Relaxed structures: Pm-3m BaMoO3(100) on R-3m Bi(0001)

8 cells of BaMoO3(100) on 7 of Bi(0001), with [001] along [10-10]; the film is strained by −1.8% and −2.8% in the plane and +2.0% along its normal. The learned potential PET-MAD placed the film on the substrate, for up to three pairs of terminations. DFT then relaxed up to 6 Å on each side of the interface, with the rest of the substrate held and the rest of the film rigid, and the same atoms of each slab alone.

The interface (24 Ba, 42 Bi, 24 Mo and 72 O atoms), relaxed in r2SCAN+rVV10:
162
Lattice="0 7.8353 0 -15.8329 -3.9176 0 0 0 36" pbc="T T F"
Bi -11.315 -1.302 6.563
Bi -6.792 -1.302 6.563
Bi -13.577 2.616 6.563
Bi -9.053 2.616 6.563
Bi -4.53 2.616 6.563
Bi -0.006 2.616 6.563
Bi -2.268 6.534 6.563
Bi -13.579 0.007 8.163
Bi -9.055 0.007 8.163
Bi -4.531 0.007 8.163
Bi -0.007 0.007 8.163
Bi -11.317 3.924 8.163
Bi -6.793 3.924 8.163
Bi -2.269 3.924 8.163
Bi -13.574 -2.613 10.71
Bi -11.312 1.305 10.71
Bi -6.788 1.305 10.71
Bi -2.265 1.305 10.71
Bi -9.05 5.223 10.71
Bi -4.527 5.222 10.71
Bi -0.003 5.223 10.71
Bi -13.563 2.604 12.294
Bi -9.054 2.592 12.3
Bi -4.541 2.604 12.294
Bi -0.021 2.598 12.304
Bi -2.252 6.515 12.301
Bi -11.296 -1.291 12.355
Bi -6.815 -1.29 12.356
Bi -13.679 -0.023 14.74
Bi -4.407 -0.02 14.734
Bi -11.323 3.832 14.706
Bi -6.784 3.839 14.706
Bi -15.762 3.869 14.71
Bi -2.34 3.869 14.713
Bi -9.041 0.044 14.993
Bi -13.489 -2.644 16.272
Bi -2.084 1.28 16.311
Bi -9.056 5.14 16.266
Bi -4.62 5.197 16.273
Bi -0.187 5.2 16.315
Bi -11.574 1.316 16.43
Bi -6.516 1.315 16.416
O -11.066 -2.617 19.137
Mo -9.078 5.214 19.141
O -7.088 5.219 19.137
O -15.04 -2.609 19.158
Mo -13.053 -2.61 19.151
O -13.035 -0.644 19.167
O -9.078 -0.648 19.186
O -5.12 -0.644 19.165
O -14.981 1.311 19.209
Mo -13.019 1.31 19.231
Mo -5.137 1.31 19.225
O -3.173 1.311 19.204
Mo -1.186 1.31 19.18
O -9.078 3.242 19.187
O -13.035 3.262 19.178
O -5.121 3.263 19.177
O -1.162 3.27 19.166
Mo -5.102 5.225 19.151
O -3.114 5.227 19.16
Mo -1.136 5.228 19.182
O -1.16 7.187 19.166
O -11.036 1.301 19.308
Mo -9.078 1.296 19.309
O -7.121 1.302 19.3
Ba -15.017 -0.661 21.128
Ba -11.065 -0.689 21.145
Ba -7.09 -0.688 21.143
Ba -3.139 -0.659 21.127
Ba -15.017 3.28 21.13
Ba -11.064 3.299 21.147
Ba -7.09 3.298 21.145
Ba -3.138 3.279 21.129
O -13.038 -2.607 21.249
O -1.159 1.31 21.245
O -5.117 5.228 21.248
O -1.163 5.228 21.245
O -13.039 1.307 21.256
O -9.077 1.305 21.27
O -5.116 1.307 21.255
O -9.077 5.223 21.254
O -15.017 -2.608 23.266
Mo -13.041 -2.609 23.265
O -11.058 -2.61 23.272
O -13.037 -0.651 23.269
O -9.077 -0.653 23.272
O -5.118 -0.651 23.269
O -15.013 1.309 23.265
Mo -13.033 1.309 23.267
O -11.057 1.307 23.272
Mo -9.077 1.307 23.281
O -7.098 1.308 23.271
Mo -5.121 1.309 23.266
O -3.141 1.309 23.265
Mo -1.166 1.31 23.261
O -13.037 3.269 23.268
O -9.077 3.268 23.272
O -5.117 3.269 23.268
O -1.161 3.269 23.264
Mo -9.077 5.225 23.265
O -7.096 5.226 23.271
Mo -5.113 5.227 23.265
O -3.137 5.227 23.266
Mo -1.156 5.227 23.261
O -1.161 7.186 23.264
O -13.034 -2.607 25.284
Ba -15.017 -0.652 25.295
Ba -11.058 -0.652 25.295
Ba -7.1 -0.652 25.295
Ba -3.142 -0.652 25.295
O -13.034 1.31 25.284
O -9.076 1.31 25.284
O -5.117 1.31 25.284
O -1.159 1.31 25.284
Ba -15.017 3.265 25.295
Ba -11.058 3.265 25.295
Ba -7.1 3.265 25.295
Ba -3.142 3.265 25.295
O -9.076 5.228 25.284
O -5.117 5.228 25.284
O -1.159 5.228 25.284
O -15.013 -2.61 27.376
Mo -13.034 -2.61 27.356
O -11.055 -2.61 27.376
O -13.032 -0.652 27.374
O -9.073 -0.652 27.374
O -5.115 -0.652 27.374
O -15.013 1.307 27.376
Mo -13.034 1.307 27.356
O -11.055 1.307 27.376
Mo -9.076 1.307 27.356
O -7.096 1.307 27.376
Mo -5.118 1.307 27.356
O -3.138 1.307 27.376
Mo -1.16 1.307 27.356
O -13.032 3.265 27.374
O -9.073 3.265 27.374
O -5.115 3.265 27.374
O -1.157 3.265 27.374
Mo -9.076 5.225 27.356
O -7.096 5.225 27.376
Mo -5.118 5.225 27.356
O -3.138 5.225 27.376
Mo -1.16 5.225 27.356
O -1.157 7.183 27.374
O -13.034 -2.611 29.41
Ba -15.011 -0.651 29.366
Ba -11.053 -0.651 29.366
Ba -7.095 -0.651 29.366
Ba -3.137 -0.651 29.366
O -13.034 1.306 29.41
O -9.076 1.306 29.41
O -5.118 1.306 29.41
O -1.16 1.306 29.41
Ba -15.011 3.266 29.366
Ba -11.053 3.266 29.366
Ba -7.095 3.266 29.366
Ba -3.137 3.266 29.366
O -9.076 5.224 29.41
O -5.118 5.224 29.41
O -1.16 5.224 29.41

The strained slab of Pm-3m BaMoO3(100) alone (24 Ba, 24 Mo and 72 O atoms), relaxed in r2SCAN+rVV10:
120
Lattice="0 7.8353 0 -15.8329 -3.9176 0 0 0 24" pbc="T T F"
O -15.016 -2.604 6.89
O -11.058 -2.604 6.89
O -13.037 -0.645 6.896
O -9.079 -0.645 6.896
O -5.12 -0.645 6.896
O -15.016 1.313 6.89
O -11.058 1.313 6.89
O -7.1 1.313 6.89
O -3.141 1.313 6.89
O -13.037 3.273 6.896
O -9.079 3.273 6.896
O -5.12 3.273 6.896
O -1.162 3.273 6.896
O -7.1 5.231 6.89
O -3.141 5.231 6.89
O -1.162 7.19 6.896
Mo -13.037 -2.604 6.979
Mo -13.037 1.314 6.979
Mo -9.079 1.314 6.979
Mo -5.12 1.314 6.979
Mo -1.163 1.314 6.979
Mo -9.079 5.231 6.979
Mo -5.12 5.231 6.979
Mo -1.163 5.231 6.979
Ba -15.016 -0.645 8.87
Ba -11.058 -0.645 8.87
Ba -7.1 -0.645 8.87
Ba -3.142 -0.645 8.87
Ba -15.016 3.273 8.87
Ba -11.058 3.273 8.87
Ba -7.1 3.273 8.87
Ba -3.142 3.272 8.87
O -13.037 -2.604 8.954
O -13.037 1.314 8.954
O -9.079 1.314 8.954
O -5.12 1.314 8.954
O -1.162 1.314 8.954
O -9.079 5.232 8.954
O -5.12 5.232 8.954
O -1.162 5.232 8.954
O -15.017 -2.604 10.983
Mo -13.037 -2.604 10.999
O -11.059 -2.604 10.983
O -13.037 -0.645 10.984
O -9.079 -0.645 10.984
O -5.12 -0.645 10.984
O -15.017 1.314 10.983
Mo -13.037 1.314 10.999
O -11.059 1.314 10.983
Mo -9.079 1.314 10.999
O -7.1 1.314 10.983
Mo -5.121 1.314 10.999
O -3.142 1.314 10.983
Mo -1.163 1.314 10.999
O -13.037 3.273 10.984
O -9.079 3.273 10.984
O -5.12 3.273 10.984
O -1.162 3.273 10.984
Mo -9.079 5.232 10.999
O -7.1 5.231 10.983
Mo -5.121 5.232 10.999
O -3.142 5.231 10.983
Mo -1.163 5.232 10.999
O -1.162 7.19 10.984
O -13.036 -2.602 13.007
Ba -15.018 -0.647 13.018
Ba -11.06 -0.647 13.018
Ba -7.102 -0.647 13.018
Ba -3.143 -0.647 13.018
O -13.036 1.316 13.007
O -9.077 1.316 13.007
O -5.119 1.316 13.007
O -1.161 1.316 13.007
Ba -15.018 3.27 13.018
Ba -11.06 3.27 13.018
Ba -7.102 3.271 13.018
Ba -3.143 3.271 13.018
O -9.077 5.233 13.007
O -5.119 5.233 13.007
O -1.161 5.233 13.007
O -15.014 -2.605 15.1
Mo -13.036 -2.605 15.079
O -11.056 -2.605 15.1
O -13.033 -0.647 15.097
O -9.075 -0.647 15.097
O -5.117 -0.647 15.097
O -15.014 1.313 15.1
Mo -13.036 1.312 15.079
O -11.056 1.313 15.1
Mo -9.078 1.312 15.079
O -7.098 1.313 15.1
Mo -5.12 1.312 15.079
O -3.14 1.313 15.1
Mo -1.161 1.312 15.079
O -13.033 3.27 15.097
O -9.075 3.27 15.097
O -5.117 3.271 15.097
O -1.159 3.271 15.097
Mo -9.078 5.23 15.079
O -7.098 5.23 15.1
Mo -5.12 5.23 15.079
O -3.14 5.23 15.1
Mo -1.161 5.23 15.079
O -1.159 7.188 15.097
O -13.036 -2.606 17.133
Ba -15.013 -0.646 17.089
Ba -11.055 -0.646 17.089
Ba -7.097 -0.646 17.089
Ba -3.138 -0.646 17.089
O -13.036 1.312 17.133
O -9.078 1.312 17.133
O -5.12 1.312 17.133
O -1.161 1.312 17.133
Ba -15.013 3.272 17.089
Ba -11.055 3.272 17.089
Ba -7.097 3.272 17.089
Ba -3.138 3.272 17.089
O -9.078 5.229 17.133
O -5.12 5.229 17.133
O -1.161 5.229 17.133

The interface (24 Ba, 42 Bi, 24 Mo and 72 O atoms), relaxed in r2SCAN+rVV10:
162
Lattice="0 7.8353 0 -15.8329 -3.9176 0 0 0 38.4" pbc="T T F"
Bi -11.315 -1.302 7.579
Bi -6.792 -1.302 7.579
Bi -13.577 2.616 7.579
Bi -9.053 2.616 7.579
Bi -4.53 2.616 7.579
Bi -0.006 2.616 7.579
Bi -2.268 6.534 7.579
Bi -13.579 0.007 9.18
Bi -9.055 0.007 9.18
Bi -4.531 0.007 9.18
Bi -0.007 0.007 9.18
Bi -11.317 3.924 9.18
Bi -6.793 3.924 9.18
Bi -2.269 3.924 9.18
Bi -13.574 -2.613 11.726
Bi -11.312 1.305 11.726
Bi -6.788 1.305 11.726
Bi -2.265 1.305 11.726
Bi -9.05 5.223 11.726
Bi -4.527 5.222 11.726
Bi -0.003 5.223 11.726
Bi -11.313 -1.317 13.321
Bi -6.788 -1.317 13.316
Bi -13.574 2.6 13.315
Bi -9.052 2.601 13.317
Bi -4.527 2.601 13.322
Bi -0.003 2.602 13.324
Bi -2.266 6.518 13.315
Bi -13.589 0.019 15.712
Bi -9.077 0.01 15.699
Bi -4.55 -0.006 15.691
Bi -11.292 3.916 15.692
Bi -6.768 3.93 15.701
Bi -2.259 3.936 15.713
Bi -0.003 7.822 15.679
Bi -13.576 -2.632 17.248
Bi -2.269 1.284 17.244
Bi -11.317 1.3 17.32
Bi -6.8 1.295 17.277
Bi -9.046 5.214 17.288
Bi -4.528 5.217 17.331
Bi -0.007 5.222 17.346
Ba -9.964 -0.552 20.474
Ba -13.929 -0.549 20.462
Ba -6.005 -0.548 20.489
Ba -13.94 3.374 20.499
Ba -9.987 3.368 20.486
Ba -6.025 3.368 20.472
Ba -2.06 3.366 20.462
Ba -2.054 7.29 20.501
O -11.937 -2.501 20.662
O -11.98 1.415 20.679
O -8.022 1.415 20.667
O -4.051 1.417 20.661
O -0.078 1.418 20.661
O -7.968 5.333 20.67
O -4.015 5.332 20.682
O -0.083 5.331 20.687
O -13.931 -2.502 22.624
Mo -11.951 -2.501 22.623
O -11.954 -0.545 22.639
O -7.995 -0.545 22.638
O -4.037 -0.543 22.64
O -13.936 1.413 22.647
Mo -11.959 1.413 22.634
O -9.98 1.414 22.636
Mo -8.001 1.414 22.627
O -6.021 1.415 22.627
Mo -4.041 1.416 22.623
O -2.06 1.416 22.623
Mo -0.079 1.417 22.623
O -11.955 3.374 22.639
O -7.996 3.373 22.637
O -4.038 3.372 22.639
O -0.079 3.372 22.641
O -9.971 5.332 22.628
Mo -7.991 5.331 22.629
O -6.012 5.331 22.639
Mo -4.034 5.33 22.637
O -2.057 5.33 22.649
Mo -0.08 5.329 22.64
O -0.08 7.293 22.642
O -11.954 -2.503 24.715
Ba -13.932 -0.547 24.675
Ba -9.974 -0.545 24.674
Ba -6.017 -0.543 24.674
O -11.953 1.414 24.719
O -7.996 1.414 24.716
O -4.038 1.415 24.714
O -0.08 1.415 24.714
Ba -13.933 3.377 24.676
Ba -9.975 3.374 24.674
Ba -6.018 3.372 24.674
Ba -2.059 3.37 24.675
O -7.996 5.332 24.716
O -4.039 5.332 24.72
O -0.079 5.332 24.721
Ba -2.059 7.294 24.676
O -13.933 -2.502 26.73
Mo -11.954 -2.503 26.71
O -11.951 -0.545 26.731
O -7.993 -0.545 26.731
O -4.035 -0.545 26.731
O -13.933 1.415 26.73
Mo -11.954 1.415 26.71
O -9.975 1.415 26.73
Mo -7.996 1.415 26.71
O -6.016 1.415 26.73
Mo -4.038 1.415 26.71
O -2.058 1.415 26.73
Mo -0.08 1.415 26.71
O -11.951 3.373 26.731
O -7.993 3.373 26.731
O -4.035 3.373 26.731
O -0.077 3.373 26.731
O -9.975 5.333 26.73
Mo -7.996 5.332 26.71
O -6.016 5.333 26.73
Mo -4.038 5.332 26.71
O -2.058 5.333 26.73
Mo -0.08 5.332 26.71
O -0.077 7.29 26.731
O -11.953 -2.505 28.787
Ba -13.935 -0.545 28.824
Ba -9.977 -0.545 28.824
Ba -6.019 -0.545 28.824
O -11.953 1.412 28.787
O -7.995 1.412 28.787
O -4.036 1.412 28.787
O -0.078 1.412 28.787
Ba -13.935 3.372 28.824
Ba -9.977 3.372 28.824
Ba -6.019 3.372 28.824
Ba -2.061 3.372 28.824
O -7.995 5.33 28.787
O -4.036 5.33 28.787
O -0.078 5.33 28.787
Ba -2.061 7.29 28.824
Mo -11.954 -2.5 30.746
Mo -11.954 1.417 30.746
Mo -7.995 1.417 30.746
Mo -4.037 1.417 30.746
Mo -0.079 1.417 30.746
Mo -7.995 5.335 30.746
Mo -4.037 5.335 30.746
Mo -0.079 5.335 30.746
O -13.933 -2.503 30.827
O -11.952 -0.545 30.838
O -7.994 -0.545 30.838
O -4.036 -0.545 30.838
O -13.933 1.414 30.827
O -9.975 1.414 30.827
O -6.017 1.414 30.827
O -2.059 1.414 30.827
O -11.952 3.372 30.838
O -7.994 3.372 30.838
O -4.036 3.372 30.838
O -0.077 3.372 30.838
O -9.975 5.332 30.827
O -6.017 5.332 30.827
O -2.059 5.332 30.827
O -0.077 7.29 30.838

The strained slab of Pm-3m BaMoO3(100) alone (24 Ba, 24 Mo and 72 O atoms), relaxed in r2SCAN+rVV10:
120
Lattice="0 7.8353 0 -15.8329 -3.9176 0 0 0 24" pbc="T T F"
O -11.954 -2.5 6.871
Ba -13.933 -0.54 6.898
Ba -9.975 -0.54 6.898
Ba -6.017 -0.541 6.898
O -11.954 1.418 6.871
O -7.996 1.418 6.871
O -4.038 1.418 6.871
O -0.079 1.418 6.871
Ba -13.933 3.377 6.898
Ba -9.975 3.377 6.898
Ba -6.016 3.377 6.898
Ba -2.058 3.377 6.898
O -7.996 5.336 6.871
O -4.038 5.336 6.871
O -0.079 5.336 6.871
Ba -2.058 7.295 6.898
O -13.934 -2.499 8.903
Mo -11.955 -2.499 8.907
O -11.955 -0.54 8.915
O -7.996 -0.54 8.915
O -4.038 -0.54 8.915
O -13.934 1.419 8.903
Mo -11.955 1.419 8.907
O -9.975 1.419 8.903
Mo -7.996 1.419 8.907
O -6.017 1.419 8.903
Mo -4.038 1.419 8.907
O -2.059 1.419 8.903
Mo -0.08 1.419 8.907
O -11.955 3.377 8.915
O -7.996 3.377 8.915
O -4.038 3.377 8.915
O -0.08 3.377 8.915
O -9.975 5.336 8.903
Mo -7.996 5.336 8.907
O -6.017 5.336 8.903
Mo -4.038 5.336 8.907
O -2.059 5.336 8.903
Mo -0.08 5.336 8.907
O -0.08 7.295 8.915
O -11.955 -2.499 11.004
Ba -13.934 -0.54 10.976
Ba -9.976 -0.54 10.975
Ba -6.018 -0.54 10.976
O -11.955 1.419 11.004
O -7.997 1.419 11.004
O -4.039 1.419 11.004
O -0.08 1.419 11.004
Ba -13.934 3.378 10.976
Ba -9.976 3.378 10.975
Ba -6.018 3.378 10.976
Ba -2.059 3.378 10.975
O -7.997 5.337 11.004
O -4.039 5.337 11.004
O -0.081 5.337 11.004
Ba -2.059 7.295 10.975
O -13.934 -2.498 13.026
Mo -11.956 -2.498 13.005
O -11.952 -0.54 13.027
O -7.994 -0.54 13.027
O -4.036 -0.54 13.027
O -13.934 1.42 13.026
Mo -11.956 1.419 13.005
O -9.976 1.42 13.026
Mo -7.997 1.419 13.005
O -6.017 1.42 13.026
Mo -4.039 1.419 13.005
O -2.059 1.42 13.026
Mo -0.081 1.419 13.005
O -11.952 3.377 13.027
O -7.994 3.377 13.027
O -4.036 3.377 13.027
O -0.078 3.377 13.027
O -9.976 5.338 13.026
Mo -7.997 5.337 13.005
O -6.017 5.338 13.026
Mo -4.039 5.337 13.005
O -2.059 5.338 13.026
Mo -0.081 5.337 13.005
O -0.078 7.295 13.027
O -11.954 -2.501 15.083
Ba -13.936 -0.54 15.12
Ba -9.978 -0.54 15.12
Ba -6.02 -0.54 15.12
O -11.954 1.417 15.083
O -7.996 1.417 15.083
O -4.037 1.417 15.083
O -0.079 1.417 15.083
Ba -13.936 3.377 15.12
Ba -9.978 3.377 15.12
Ba -6.02 3.377 15.12
Ba -2.062 3.377 15.12
O -7.996 5.335 15.083
O -4.037 5.335 15.083
O -0.079 5.335 15.083
Ba -2.062 7.295 15.12
Mo -11.955 -2.495 17.042
Mo -11.955 1.422 17.042
Mo -7.996 1.422 17.042
Mo -4.038 1.422 17.042
Mo -0.08 1.422 17.042
Mo -7.996 5.34 17.042
Mo -4.038 5.34 17.042
Mo -0.08 5.34 17.042
O -13.934 -2.498 17.123
O -11.953 -0.54 17.134
O -7.995 -0.54 17.134
O -4.037 -0.54 17.134
O -13.934 1.419 17.123
O -9.976 1.419 17.123
O -6.018 1.419 17.123
O -2.06 1.419 17.123
O -11.953 3.377 17.134
O -7.995 3.377 17.134
O -4.037 3.377 17.134
O -0.078 3.377 17.134
O -9.976 5.337 17.123
O -6.018 5.337 17.123
O -2.06 5.337 17.123
O -0.078 7.295 17.134
